Relaxed surfaces of ErNb4Se8 (P63/mmc)

Miller indices refer to the conventional cell with roughly a = 7.0 Å, c = 13.9 Å. A slab's termination, or an adsorbate's site, needn't be the most stable one. Unless it was free, the lattice is the bulk crystal's, which may come from another functional.

A (0001) slab (4 Er, 16 Nb and 32 Se atoms, net moment 1 μB), relaxed in r2SCAN:
52
Lattice="7.0103 0 0 0 12.1422 0 0 0 29.3431" pbc="T T F"
Er 0 12.105 8.001
Se 3.505 10.113 9.407
Se 1.817 1.075 9.486
Se 5.193 1.075 9.486
Se 0 4.068 9.469
Se 3.505 4.092 9.521
Se 1.758 7.071 9.528
Se 5.253 7.071 9.528
Se 0 9.998 9.502
Nb 1.875 9.121 11.147
Nb 5.135 9.121 11.147
Nb 3.505 12.048 11.144
Nb 0 12.138 11.14
Nb 1.717 3.107 11.163
Nb 5.293 3.107 11.163
Nb 0 6.014 11.163
Nb 3.505 6.084 11.173
Se 1.788 1.032 12.776
Se 5.223 1.032 12.776
Se 3.505 4.027 12.836
Se 1.723 7.109 12.822
Se 5.287 7.109 12.822
Se 0 10.064 12.76
Se 0 4.051 12.858
Se 3.505 10.133 12.874
Er 0 12.12 14.632
Er 3.505 6.093 14.712
Se 0 2.044 16.507
Se 3.505 2.02 16.485
Se 0 8.081 16.469
Se 1.782 11.104 16.521
Se 5.228 11.104 16.521
Se 1.717 5.039 16.568
Se 5.293 5.039 16.568
Se 3.505 8.149 16.583
Nb 3.505 0.057 18.18
Nb 1.788 2.964 18.18
Nb 5.223 2.964 18.18
Nb 3.505 6.076 18.203
Nb 0 6.165 18.199
Nb 1.63 9.092 18.196
Nb 5.38 9.092 18.196
Nb 0 12.129 18.17
Se 0 1.979 19.822
Se 3.505 8.215 19.841
Se 1.748 11.142 19.816
Se 5.263 11.142 19.816
Se 3.505 2.003 19.874
Se 1.688 4.996 19.857
Se 5.322 4.996 19.857
Se 0 8.1 19.936
Er 3.505 6.108 21.342

A (0001) slab with H added as an adsorbate (4 Er, 1 H, 16 Nb and 32 Se atoms, net moment 1.3 μB), relaxed in r2SCAN with the first 27 atoms held:
53
Lattice="7.0103 0 0 0 12.1422 0 0 0 29.3431" pbc="T T F"
Er 0 12.105 6.751
Se 1.817 1.075 8.236
Se 5.193 1.075 8.236
Se 0 4.068 8.219
Se 3.505 10.113 8.157
Se 3.505 4.092 8.271
Se 1.758 7.071 8.278
Se 5.253 7.071 8.278
Se 0 9.998 8.252
Nb 1.717 3.107 9.913
Nb 5.293 3.107 9.913
Nb 0 6.014 9.913
Nb 3.505 6.084 9.923
Nb 1.875 9.121 9.897
Nb 5.135 9.121 9.897
Nb 3.505 12.048 9.894
Nb 0 12.138 9.89
Se 1.788 1.032 11.526
Se 5.223 1.032 11.526
Se 0 10.064 11.51
Se 3.505 4.027 11.586
Se 0 4.051 11.608
Se 1.723 7.109 11.572
Se 5.287 7.109 11.572
Se 3.505 10.133 11.624
Er 0 12.12 13.382
Er 3.505 6.093 13.462
Se 3.504 2.022 15.221
Se 7.009 8.09 15.219
Se 7.009 2.042 15.27
Se 1.713 5.043 15.314
Se 5.295 5.043 15.314
Se 3.504 8.15 15.327
Se 1.78 11.106 15.276
Se 5.229 11.106 15.276
Nb 3.504 0.078 16.93
Nb 1.813 2.965 16.93
Nb 5.194 2.965 16.931
Nb 3.503 6.075 16.939
Nb 7.009 6.184 16.95
Nb 1.633 9.081 16.947
Nb 5.375 9.082 16.947
Nb 7.009 12.128 16.927
Se 3.504 2.006 18.635
Se 7.009 2.001 18.558
Se 1.718 5.03 18.593
Se 5.288 5.031 18.594
Se 3.504 8.161 18.587
Se 1.754 11.135 18.559
Se 5.254 11.135 18.559
Se 7.009 8.109 18.68
Er 3.503 6.099 20.347
H 3.55 6.09 22.313
